Relaxed structures: amorphous SiO2/HfO2 with an oxide layer of 50% Nb and 50% Sr

Each slab has the added oxide between SiO2 below and HfO2 above. Learned potentials melted, quenched and relaxed it. DFT then relaxed only its middle, for up to 12 steps.

A slab (Hf24Nb4O110Si24Sr4), relaxed in r2SCAN:
166
Lattice="10.5 0 0 0 10.5 0 0 0 29" pbc="T T F"
O 6.755 5.609 5.122
O 3.919 6.022 5.112
O 9.316 6.219 5.129
O 10.026 8.776 5.128
O 8.464 3.611 5.296
O 1.366 6.71 5.295
O 8.96 0.891 5.511
Si 8.218 5.173 5.695
Si 10.4 7.28 5.696
O 2.693 2.35 5.809
Si 5.292 5.45 5.795
O 5.055 3.831 5.863
O 0.951 0.298 5.976
Si 9.948 10.167 5.979
Si 2.692 6.386 6.146
Si 8.991 2.382 6.215
O 4.995 1.237 6.503
Si 4.161 2.634 6.481
O 0.071 2.704 6.488
Si 1.38 1.749 6.574
O 3.12 7.67 7.04
O 5.299 9.043 7.114
O 2.547 5.173 7.239
O 5.401 6.365 7.162
O 8.339 5.241 7.314
O 10.437 7.407 7.327
O 9.418 9.768 7.477
Si 5.199 0.071 7.629
O 8.08 2.36 7.569
Si 4.609 7.704 7.697
O 3.86 3.095 8.003
O 1.715 1.569 8.138
O 6.625 0.3 8.337
Si 9.597 8.398 8.327
O 3.906 0.121 8.608
Si 3.162 4.442 8.567
O 8.208 7.57 8.596
Si 7.53 1.533 8.845
Si 8.342 5.941 8.755
Si 2.363 0.353 8.996
O 1.849 9.319 8.953
O 4.164 7.855 9.247
O 1.775 4.287 9.418
O 4.335 5.078 9.549
O 7.056 5.365 9.52
O 9.773 5.563 9.496
O 8.843 1.149 9.684
O 1.667 6.827 9.742
O 6.5 2.228 9.923
Si 2.622 8.136 9.867
O 9.961 8.779 9.87
Si 0.822 5.469 10.05
Si 5.704 5.353 10.418
O 2.408 0.887 10.505
Si 9.243 1.347 11.245
O 5.62 6.711 11.271
O 7.772 8.241 11.268
O 2.858 8.645 11.349
O 0.189 2.016 11.374
Si 9.299 8.793 11.387
Si 6.619 2.705 11.485
O 6.01 4.185 11.512
O 0.726 5.154 11.638
Si 1.713 1.653 11.775
Sr 4.364 10.476 11.784
O 8.194 2.442 11.89
O 2.633 2.98 11.898
O 9.2 10.375 11.888
Si 6.684 7.502 12.245
O 10.157 7.976 12.444
O 5.812 1.887 12.64
O 5.788 8.748 12.869
O 1.885 0.657 13.008
Nb 2.012 4.464 13.019
O 7.337 6.627 13.376
Sr 1.736 8.625 13.5
Sr 9.516 5.893 13.576
O 3.795 4.496 13.938
O 1.882 6.195 13.879
O 0.97 3.498 14.054
O 4.093 10.416 14.461
Hf 6.457 1.926 14.619
O 6.843 0.066 14.73
O 4.024 7.673 14.737
Nb 5.397 9.207 14.729
O 8.029 3.085 15.067
Nb 3.609 5.89 15.203
Sr 1.953 1.393 15.315
O 0.674 9.318 15.846
O 9.801 4.939 16.036
O 5.258 2.167 16.113
Si 9.211 3.417 16.131
O 10.305 2.212 16.211
O 5.062 5.456 16.313
O 2.251 5.409 16.4
O 5.816 8.805 16.503
Hf 0.631 5.726 17.491
O 1.69 7.578 17.593
Nb 0.45 9.117 17.599
O 8.668 3.281 17.706
O 1.338 0.479 17.755
O 3.896 0.229 17.931
O 9.691 7.406 17.877
O 9.376 0.003 18.034
O 3.695 3.674 18.03
Hf 4.981 2.005 18.102
O 0.81 3.769 18.175
Hf 10.413 1.905 18.269
Hf 5.111 5.307 18.301
O 4.376 7.279 18.299
Hf 5.256 9.186 18.338
O 6.381 0.589 18.623
O 6.12 3.478 18.936
O 7.013 5.797 18.851
O 6.957 8.69 19.261
O 1.52 5.729 19.397
Hf 8.393 7.223 19.439
Hf 2.565 0.323 19.529
Hf 2.389 3.793 19.548
Hf 7.962 3.917 19.48
Hf 2.702 7.379 19.466
O 1.471 9.089 19.475
Hf 8.063 10.496 19.529
O 1.33 1.964 19.811
O 8.966 1.984 19.897
O 3.92 1.947 19.979
O 3.945 5.417 20.012
O 9.251 5.426 19.997
O 3.981 9.117 20.027
O 9.291 8.948 20.101
O 2.767 0.232 21.65
O 8.017 0.237 21.647
O 8.02 3.738 21.649
O 2.771 3.732 21.65
O 2.773 7.237 21.653
O 8.024 7.23 21.651
O 0.042 0.231 21.843
O 5.292 0.233 21.847
O 0.046 3.732 21.845
O 5.296 3.733 21.844
O 0.051 7.231 21.844
O 5.298 7.23 21.846
Hf 4.178 1.983 22.134
Hf 9.428 1.982 22.131
Hf 4.181 5.482 22.134
Hf 9.43 5.483 22.134
Hf 4.179 8.981 22.135
Hf 9.431 8.98 22.13
Hf 1.513 0.23 23.232
Hf 6.762 0.232 23.232
Hf 1.513 3.729 23.234
Hf 6.765 3.732 23.233
Hf 1.517 7.231 23.235
Hf 6.767 7.231 23.234
O 2.805 1.981 23.602
O 8.055 1.984 23.6
O 2.808 5.479 23.603
O 8.059 5.482 23.606
O 2.808 8.983 23.608
O 8.057 8.984 23.598
O 0.364 1.979 23.66
O 5.615 1.984 23.661
O 0.367 5.482 23.664
O 5.618 5.481 23.663
O 0.366 8.98 23.659
O 5.617 8.98 23.66

A slab (Hf24Nb4O110Si24Sr4), relaxed in r2SCAN:
166
Lattice="10.5 0 0 0 10.5 0 0 0 29" pbc="T T F"
O 10.09 9.16 5.043
O 9.346 1.275 5.127
O 10.116 6.56 5.112
O 9.196 4.045 5.258
O 2.081 8.043 5.352
Si 0.441 7.893 5.624
O 7.469 5.895 5.793
Si 9.2 10.285 5.818
Si 9.087 5.543 5.903
O 4.703 9.292 5.942
O 7.614 9.796 5.915
Si 9.341 2.633 6.047
O 5.853 1.203 6.109
O 4.55 5.86 6.099
Si 3.198 8.731 6.424
Si 6.062 10.117 6.454
O 5.995 3.833 6.57
Si 6.083 5.442 6.566
O 0.166 2.857 6.95
O 8.076 2.392 7.027
O 2.293 9.936 7.018
Si 6.465 2.39 7.052
O 10.027 10.475 7.224
Si 3.392 6.002 7.3
O 0.282 7.858 7.265
O 1.754 5.787 7.367
O 9.614 5.577 7.48
O 3.493 7.612 7.577
Si 1.002 10.329 7.918
O 6.267 6.156 8.009
Si 0.398 6.431 8.076
O 6.15 9.936 8.07
O 3.85 4.76 8.27
O 1.461 1.271 8.499
Si 0.568 2.601 8.492
O 6.029 2.026 8.57
O 1.425 3.801 9.121
Si 6.378 0.575 9.239
O 0.883 9.481 9.318
O 9.845 2.272 9.487
Si 2.869 4.378 9.508
Si 6.285 6.454 9.647
O 0.224 6.404 9.65
O 7.862 0.637 9.862
O 3.332 8.991 9.948
O 5.645 7.901 9.993
O 5.383 5.31 10.34
O 2.613 5.761 10.342
O 5.392 0.067 10.392
O 3.655 3.334 10.438
O 7.688 6.425 10.501
Si 9.069 1.397 10.625
Si 1.884 9.273 10.571
Si 4.786 9.087 10.656
Si 1.231 6.351 10.919
O 6.147 2.947 11.209
Si 4.948 3.999 11.151
O 1.327 7.908 11.354
O 9.849 0.451 11.644
O 8.656 2.652 11.638
O 1.993 10.296 11.814
O 0.802 5.428 12.173
Si 7.703 6.36 12.173
Si 7.303 3.214 12.319
O 4.531 9.121 12.265
O 4.529 4.46 12.645
O 7.477 4.791 12.573
O 9.237 6.73 12.765
O 6.735 7.348 12.904
Sr 10.434 9.108 13.117
O 4.097 1.411 13.186
Sr 0.11 2.347 13.233
Nb 3.376 10.209 13.357
Si 10.351 5.747 13.502
O 6.921 2.383 13.623
O 2.45 8.454 13.879
O 2.005 3.524 13.973
Nb 3.571 4.244 14.242
O 9.848 4.465 14.262
O 1.567 0.362 14.483
O 0.664 6.771 14.511
Hf 5.567 1.437 14.73
O 3.269 6.053 14.824
Si 2.191 7.282 14.941
O 4.492 10.123 14.912
Sr 6.067 8.15 14.962
O 7.168 0.007 15.055
O 4.461 3.097 15.366
O 9.803 1.667 15.624
Nb 0.882 0.535 16.195
O 6.656 2.056 16.346
O 9.791 9.799 16.269
Nb 8.19 0.779 16.437
O 2.278 7.89 16.404
Sr 9.785 3.963 16.789
O 7.613 7.946 16.875
O 1.658 1.984 17.015
O 7.643 4.686 17.815
O 1.391 9.974 17.792
O 8.409 2.084 17.934
O 1.441 4.483 17.856
O 4.708 7.178 17.887
O 4.595 1.883 18.008
O 4.603 4.373 17.996
Hf 9.48 8.471 17.976
O 4.688 9.634 18.041
O 7.89 10.14 18.005
Hf 6.326 3.098 18.183
Hf 3.038 8.386 18.191
Hf 2.96 3.135 18.282
O 0.335 7.092 18.302
Hf 6.387 8.279 18.488
O 8.327 7.512 19.218
Hf 1.105 5.615 19.44
Hf 4.682 0.506 19.521
Hf 4.532 5.74 19.481
O 2.784 6.873 19.513
Hf 1.139 0.46 19.638
Hf 8.344 0.807 19.647
Hf 7.92 5.591 19.574
O 2.75 1.658 19.662
O 6.468 1.666 19.659
O 10.131 1.701 19.757
O 9.856 9.637 19.767
O 9.793 4.763 19.913
O 6.176 6.797 19.868
O 2.864 4.336 20.002
O 6.308 4.278 20.013
O 2.856 9.582 19.977
O 6.314 9.631 20.056
O 1.084 0.259 21.667
O 4.596 0.254 21.672
O 8.095 0.258 21.669
O 1.079 5.507 21.664
O 4.595 5.504 21.666
O 8.083 5.509 21.667
O 1.084 2.983 21.858
O 4.587 2.978 21.856
O 8.085 2.982 21.86
O 1.09 8.233 21.854
O 4.592 8.231 21.859
O 8.091 8.232 21.864
Hf 2.836 4.097 22.145
Hf 9.834 4.101 22.148
Hf 6.336 4.101 22.15
Hf 2.841 9.35 22.151
Hf 6.343 9.349 22.153
Hf 9.84 9.354 22.151
Hf 1.085 1.516 23.249
Hf 1.087 6.767 23.244
Hf 4.59 6.763 23.248
Hf 4.588 1.516 23.251
Hf 8.088 1.516 23.251
Hf 8.089 6.764 23.252
O 2.838 0.225 23.618
O 6.344 0.226 23.622
O 9.84 0.225 23.625
O 2.837 5.474 23.61
O 6.338 5.474 23.624
O 9.834 5.475 23.62
O 2.837 2.665 23.676
O 6.333 2.667 23.68
O 9.835 2.668 23.678
O 2.838 7.914 23.676
O 6.338 7.916 23.681
O 9.843 7.917 23.678

A slab (Hf24Nb4O110Si24Sr4), relaxed in r2SCAN:
166
Lattice="10.5 0 0 0 10.5 0 0 0 29" pbc="T T F"
O 8.869 8.301 5.056
O 10.175 5.834 5.177
O 0.759 0.532 5.313
O 6.502 7.397 5.303
O 6.655 10.052 5.306
O 6.299 2.237 5.442
O 0.396 3.266 5.359
O 8.28 4 5.457
O 0.887 8.255 5.617
Si 10.03 7.358 5.744
Si 7.415 8.677 5.7
Si 9.808 4.388 5.851
O 5.803 4.938 5.855
Si 6.811 3.659 6.049
Si 0.844 1.93 6.164
Si 6.358 0.833 6.287
Si 0.954 9.727 6.299
Si 6.037 6.415 6.498
O 2.39 1.992 6.727
O 4.859 0.7 7.003
O 2.43 9.941 6.967
O 4.779 7.23 7.14
O 7.738 0.859 7.186
O 9.678 7.114 7.307
O 7.6 8.695 7.342
O 10.159 9.803 7.321
Si 3.263 0.778 7.437
O 10.222 1.77 7.363
O 9.866 4.404 7.466
O 6.827 3.411 7.645
O 7.197 6.24 7.657
Si 9.21 0.554 7.833
Si 8.287 7.394 8.075
O 2.878 5.903 8.207
O 4.265 3.652 8.464
Si 3.914 7.117 8.483
Si 5.787 3.243 8.851
O 1.555 3.77 8.873
Si 0.088 4.485 8.9
O 3.213 0.974 9.027
Si 2.988 4.492 9.015
O 3.031 8.256 9.246
O 5.964 1.712 9.274
O 0.426 6.03 9.287
O 9.03 0.458 9.429
O 5.037 6.694 9.624
O 8.696 7.445 9.65
O 9.631 3.997 10.114
O 6.052 4.252 10.1
Si 10.166 6.997 10.307
O 5.85 9.623 10.332
Si 5.929 0.668 10.517
O 3.475 4.826 10.548
Si 3.068 0.99 10.632
Si 5.003 5.44 10.666
O 0.698 8.2 10.656
Si 2.313 8.529 10.683
Si 8.79 0.434 11.052
O 2.03 2.108 11.122
O 2.412 10.083 11.051
O 4.553 1.246 11.314
O 7.296 1.15 11.353
O 9.99 1.316 11.732
Si 9.617 4.477 11.718
O 9.838 6.165 11.671
O 8.738 9.473 11.676
Sr 6.691 7.991 11.825
O 2.943 7.758 11.969
O 5.565 5.764 12.087
Si 0.81 2.154 12.21
Sr 6.244 3.286 12.43
O 0.426 3.725 12.367
O 8.314 4.168 12.503
O 1.408 1.464 13.546
Sr 10.048 8.655 13.474
Si 2.906 7.918 13.614
O 2.878 9.523 13.998
O 4.175 7.161 14.238
O 1.514 7.273 14.198
O 7.676 8.453 14.265
O 6.977 2.557 14.563
O 7.41 5.732 14.814
Nb 1.985 0.384 15.073
O 0.505 9.982 15.348
Nb 7.465 3.872 15.612
O 9.664 7.178 15.649
Nb 7.756 7.324 15.646
O 1.887 2.363 15.979
O 9.339 3.974 16.041
O 2.606 5.158 15.992
Hf 4.417 6.371 16.057
Hf 1.1 6.644 16.122
O 5.64 4.669 16.188
O 5.891 7.781 16.464
O 2.943 0.088 16.729
O 2.76 7.656 16.65
Nb 2.28 3.607 17.191
O 7.381 3 17.384
O 0.67 5.121 17.734
O 4.006 3.228 17.757
O 0.537 7.807 17.82
O 7.987 7.88 17.758
Hf 9.289 4.027 18.049
O 7.712 5.327 17.974
Hf 2.247 9.165 18.029
O 0.484 10.406 18.007
O 7.766 10.402 17.959
O 4.449 5.91 18.087
Hf 6.193 9.02 18.214
Hf 5.806 4.187 18.279
Hf 9.461 9.141 18.436
O 4.227 8.91 18.533
O 1.523 2.714 18.736
Sr 4.096 1.28 19.229
O 9.335 2.363 19.16
Hf 7.569 1.276 19.5
O 6.098 2.581 19.496
Hf 0.797 6.399 19.538
Hf 0.579 1.184 19.552
Hf 7.805 6.542 19.582
Hf 4.101 6.961 19.691
O 6.148 7.715 19.681
O 2.268 7.821 19.667
O 9.503 5.138 19.898
O 9.495 7.719 19.861
O 6.096 10.382 19.898
O 2.223 10.489 19.896
O 6.05 5.227 20.031
O 2.471 5.346 20.017
O 9.382 10.436 20.037
O 0.692 1.109 21.645
O 4.196 1.104 21.645
O 7.7 1.108 21.649
O 0.696 6.36 21.657
O 4.198 6.355 21.654
O 7.703 6.357 21.653
O 4.196 3.828 21.843
O 7.701 3.831 21.848
O 0.7 9.079 21.845
O 4.201 9.077 21.839
O 7.704 9.08 21.843
O 0.699 3.832 21.853
Hf 2.449 4.946 22.14
Hf 5.948 4.945 22.134
Hf 9.45 4.949 22.141
Hf 2.45 10.194 22.125
Hf 5.952 10.195 22.128
Hf 9.451 10.199 22.131
Hf 0.698 2.357 23.235
Hf 4.197 2.357 23.23
Hf 7.698 2.359 23.235
Hf 0.701 7.613 23.24
Hf 4.202 7.611 23.235
Hf 7.703 7.611 23.235
O 2.446 1.064 23.596
O 5.948 1.064 23.601
O 9.448 1.066 23.606
O 2.45 6.318 23.611
O 5.953 6.315 23.606
O 9.45 6.319 23.615
O 2.45 3.505 23.668
O 5.945 3.506 23.658
O 9.448 3.508 23.667
O 2.454 8.76 23.658
O 5.952 8.758 23.656
O 9.452 8.762 23.663

A slab (Hf24Nb4O110Si24Sr4), relaxed in r2SCAN:
166
Lattice="10.5 0 0 0 10.5 0 0 0 29" pbc="T T F"
O 4.819 0.511 5.055
O 2.461 5.691 5.219
O 5.513 8.206 5.207
O 1.726 8.403 5.322
O 7.354 10.024 5.323
O 10.147 10.12 5.295
O 2.208 0.648 5.383
O 3.628 3.132 5.409
O 5.112 5.533 5.396
O 7.657 6.452 5.36
O 10.402 6.494 5.589
Si 3.611 1.467 5.732
Si 5.764 9.775 5.651
Si 3.704 4.766 5.822
Si 6.106 6.777 5.799
Si 1.202 9.896 5.802
Si 1.471 6.856 5.857
Si 8.765 9.824 6.14
Si 8.962 6.721 6.331
O 8.879 8.307 6.736
O 8.666 0.412 7.33
O 3.866 1.414 7.332
O 5.441 9.821 7.258
O 3.632 4.993 7.442
O 6.324 6.992 7.404
O 1.096 9.805 7.406
O 8.414 3.063 7.477
O 1.766 6.825 7.466
O 8.94 5.704 7.611
Si 5.03 0.634 8.149
Si 7.987 1.631 8.126
O 6.371 1.542 8.199
Si 3.048 6.274 8.287
Si 5.545 8.049 8.307
Si 8.961 4.293 8.407
O 4.09 7.516 8.485
O 0.04 3.918 8.768
Si 1.558 9.703 8.934
O 2.998 10.272 9.052
O 6.341 8.554 9.501
O 8.736 1.546 9.578
O 7.945 4.425 9.641
O 1.381 8.247 9.644
O 0.552 0.263 9.707
O 5.105 0.366 9.751
O 2.975 5.686 9.78
O 8.705 9.454 9.816
Si 9.509 0.282 10.236
O 4.203 3.195 10.29
Si 0.325 4.416 10.402
O 0.504 6.013 10.654
Si 7.501 8.745 10.663
Si 3.274 4.403 10.762
Sr 2.629 1.335 10.908
O 1.728 3.728 10.873
Si 1.051 7.489 11.043
Si 7.996 3.932 11.213
Si 5.275 0.039 11.325
O 9.637 3.921 11.399
O 7.801 7.427 11.381
O 7.232 2.536 11.544
O 6.763 9.945 11.552
O 4.011 9.565 11.736
O 9.7 0.324 11.842
O 10.401 8.302 11.809
O 6.936 4.837 12.069
O 2.323 7.578 12.11
O 4.962 1.375 12.161
O 3.918 4.733 12.208
Nb 5.502 3.405 12.282
Si 10.475 9.66 12.703
O 1.608 10.017 12.748
Si 2.922 8.967 12.802
Sr 7.35 7.065 13.651
Sr 7.183 0.911 13.927
O 9.616 1.845 14.029
O 5.623 3.089 13.967
O 9.679 9.33 14.027
O 6.09 9.157 14.127
O 3.491 8.866 14.288
O 9.314 5.662 14.689
Si 4.924 9.094 15.218
O 6.628 5.471 15.314
Sr 1.122 5.689 15.295
Nb 9.8 1.956 15.779
O 8.325 0.291 15.989
O 8.205 3.22 15.958
Nb 8.203 5.086 16.036
O 8.052 7.811 16.038
Nb 9.294 9.105 15.976
O 4.977 10.45 16.141
O 0.457 3.491 16.166
O 0.313 7.759 16.22
O 4.919 7.831 16.244
O 0.339 0.38 16.302
O 9.619 5.527 17.725
Hf 5.711 0.494 17.942
O 4.455 2.241 17.926
O 4.505 5.432 17.939
O 7.06 5.48 17.917
O 1.67 5.63 17.909
Hf 5.737 7.177 17.921
O 9.681 2.068 18.003
O 9.539 9.158 17.97
O 6.937 2.123 18.068
O 6.609 9.1 18.125
O 1.676 2.069 18.162
Hf 0.416 7.367 18.217
O 1.626 9.098 18.157
Hf 0.436 3.799 18.265
Hf 0.44 0.359 18.373
Hf 5.631 3.804 18.443
O 4.212 7.528 19.223
O 4.197 0.139 19.251
Hf 3.075 5.592 19.438
Hf 3.122 2.062 19.487
Hf 8.317 2.054 19.55
Hf 8.364 5.602 19.533
Hf 8.128 9.102 19.531
Hf 2.975 9.069 19.595
O 9.481 3.867 19.726
O 9.463 7.329 19.654
O 9.447 0.307 19.797
O 4.228 3.838 19.879
O 1.734 3.917 19.912
O 6.936 7.256 19.915
O 1.761 0.355 20.038
O 6.925 0.364 19.965
O 6.951 3.867 20.011
O 1.74 7.266 19.974
O 2.86 2.082 21.636
O 2.855 5.581 21.635
O 2.861 9.095 21.637
O 8.112 2.083 21.654
O 8.108 5.586 21.653
O 8.116 9.092 21.654
O 0.33 2.082 21.84
O 5.586 2.084 21.846
O 0.327 5.581 21.836
O 5.582 5.586 21.84
O 0.333 9.084 21.841
O 5.588 9.087 21.845
Hf 1.447 0.334 22.122
Hf 6.702 0.336 22.139
Hf 1.444 3.832 22.119
Hf 6.698 3.835 22.136
Hf 1.442 7.333 22.118
Hf 6.697 7.335 22.137
Hf 4.107 2.084 23.226
Hf 9.364 2.08 23.236
Hf 4.106 5.584 23.224
Hf 9.362 5.58 23.235
Hf 4.11 9.087 23.224
Hf 9.366 9.082 23.237
O 2.816 0.339 23.597
O 8.07 0.335 23.615
O 2.813 3.835 23.593
O 8.066 3.833 23.61
O 2.813 7.336 23.587
O 8.067 7.335 23.61
O 0.014 0.331 23.657
O 5.256 0.334 23.659
O 0.009 3.831 23.654
O 5.253 3.837 23.654
O 0.009 7.329 23.652
O 5.252 7.335 23.655

A slab (Hf24Nb4O110Si24Sr4), relaxed in r2SCAN:
166
Lattice="10.5 0 0 0 10.5 0 0 0 30" pbc="T T F"
O 3.032 5.545 5.486
O 1.016 7.548 5.52
O 3.666 2.724 5.562
O 10.329 9.98 5.711
O 8.821 7.913 5.787
O 4.324 0.111 5.947
O 6.169 8.656 5.911
O 1.853 0.997 6.094
O 3.54 8.05 6.148
O 9.912 2.078 6.207
O 6.963 6.157 6.151
Si 2.386 6.914 6.168
Si 10.304 8.427 6.189
Si 3.625 4.202 6.252
Si 3.38 1.358 6.414
Si 0.332 0.782 6.529
Si 7.364 7.682 6.454
Si 4.714 9.126 6.492
O 7.902 3.769 6.639
O 5.187 4.408 6.619
O 10.488 4.592 6.931
Si 6.7 4.818 6.996
Si 9.413 3.357 7.074
O 2.556 3.998 7.475
O 1.871 6.428 7.651
O 10.494 8.426 7.819
Si 1.29 4.928 7.887
O 3.558 1.579 8.021
O 0.295 0.471 8.133
O 7.48 7.823 8.054
O 4.841 9.188 8.093
O 9.469 2.91 8.635
O 6.757 5.049 8.608
Si 10.331 9.633 8.908
O 4.723 3.605 9.235
Si 3.978 2.183 9.445
O 1.006 4.613 9.392
Si 7.636 8.442 9.539
O 8.876 9.48 9.546
Si 5.009 9.883 9.603
O 5 0.988 9.847
Si 6.095 4.223 9.797
O 6.463 9.405 10.021
Si 8.785 2.968 10.101
O 0.895 9.184 10.111
O 7.176 3.094 10.164
O 2.822 2.448 10.537
O 7.62 7.245 10.639
O 9.414 4.306 10.838
Si 0.359 5.062 10.779
O 0.164 6.651 10.787
O 4.002 9.387 10.783
O 9.01 1.594 10.918
O 5.851 5.233 11.009
Si 1.067 7.932 11.229
O 2.64 7.41 11.366
Si 6.584 6.522 11.666
O 0.715 2.116 11.858
Si 2.061 3.032 11.894
O 1.468 4.554 11.853
Si 3.922 8.231 11.955
O 5.338 7.466 12.08
Si 9.719 1.685 12.392
Sr 1.86 0.104 12.591
O 0.658 8.505 12.63
O 7.451 5.978 12.929
O 9.045 2.974 13.136
O 2.869 2.628 13.181
O 9.889 0.414 13.284
O 6.151 3.321 13.308
O 3.624 8.918 13.405
Nb 7.652 4.15 13.608
Sr 9.939 8.79 14.631
Sr 4.279 3.355 14.912
O 1.675 10.126 15.015
O 4.514 0.438 15.333
O 7.872 4.029 15.418
Nb 3.316 9.462 15.386
O 5.091 5.537 15.722
O 0.399 6.823 15.771
O 8.386 1.351 16.247
O 3.211 7.714 16.271
Si 8.056 2.921 16.655
Sr 0.883 1.482 16.9
O 9.376 9.586 16.897
O 3.286 2.46 17.018
Si 8.131 0.053 17.213
O 6.489 2.852 17.179
O 9.508 3.345 17.217
Nb 4.505 6.398 17.151
O 3.132 10.179 17.247
O 6.535 10.252 17.203
Hf 4.756 1.074 17.328
Nb 1.187 6.562 17.348
O 2.707 5.331 17.51
O 5.697 7.704 17.632
O 0.097 5.589 18.372
O 1.133 8.195 18.392
O 4.925 5.138 18.713
O 8.29 0.078 18.888
O 8.159 8.021 18.901
O 1.012 0.12 18.999
O 4.784 2.463 19.005
O 1.151 2.973 18.968
Hf 3.05 3.665 19.023
O 7.951 5.135 18.987
Hf 2.76 9.323 19.107
O 4.69 10.354 19.051
O 8.125 2.611 19.165
Hf 6.427 8.915 19.165
Hf 6.482 3.737 19.349
Hf 9.75 3.901 19.284
Hf 9.888 9.037 19.299
O 3.689 7.604 19.421
Hf 8.276 6.479 20.512
O 6.288 7.46 20.527
Hf 8.184 1.211 20.64
Hf 1.107 1.323 20.619
O 2.94 2.197 20.598
Hf 4.633 6.205 20.573
O 9.881 7.638 20.623
Hf 4.73 1.152 20.659
O 3.116 4.854 20.685
O 9.915 2.34 20.79
O 6.389 2.277 20.898
O 2.821 10.137 20.944
O 6.445 10.203 20.914
O 6.234 4.918 21.007
O 9.584 4.941 20.99
O 9.815 10.286 20.974
O 1.083 0.856 22.66
O 4.59 0.858 22.654
O 8.093 0.852 22.663
O 1.079 6.103 22.66
O 4.588 6.103 22.656
O 8.084 6.102 22.66
O 1.083 3.579 22.848
O 4.586 3.581 22.849
O 8.084 3.575 22.849
O 4.591 8.833 22.839
O 1.087 8.831 22.851
O 8.093 8.828 22.851
Hf 2.834 4.699 23.141
Hf 6.337 4.699 23.143
Hf 9.832 4.698 23.141
Hf 2.84 9.95 23.137
Hf 6.344 9.951 23.138
Hf 9.84 9.951 23.149
Hf 1.085 2.114 24.24
Hf 4.587 2.116 24.238
Hf 8.085 2.114 24.244
Hf 1.084 7.365 24.24
Hf 4.587 7.368 24.233
Hf 8.086 7.363 24.241
O 2.841 0.826 24.605
O 6.338 0.827 24.607
O 9.84 0.825 24.62
O 2.835 6.078 24.606
O 6.337 6.077 24.612
O 9.834 6.074 24.612
O 2.834 3.267 24.668
O 6.335 3.268 24.673
O 9.834 3.266 24.669
O 2.84 8.517 24.663
O 6.335 8.518 24.663
O 9.837 8.516 24.676
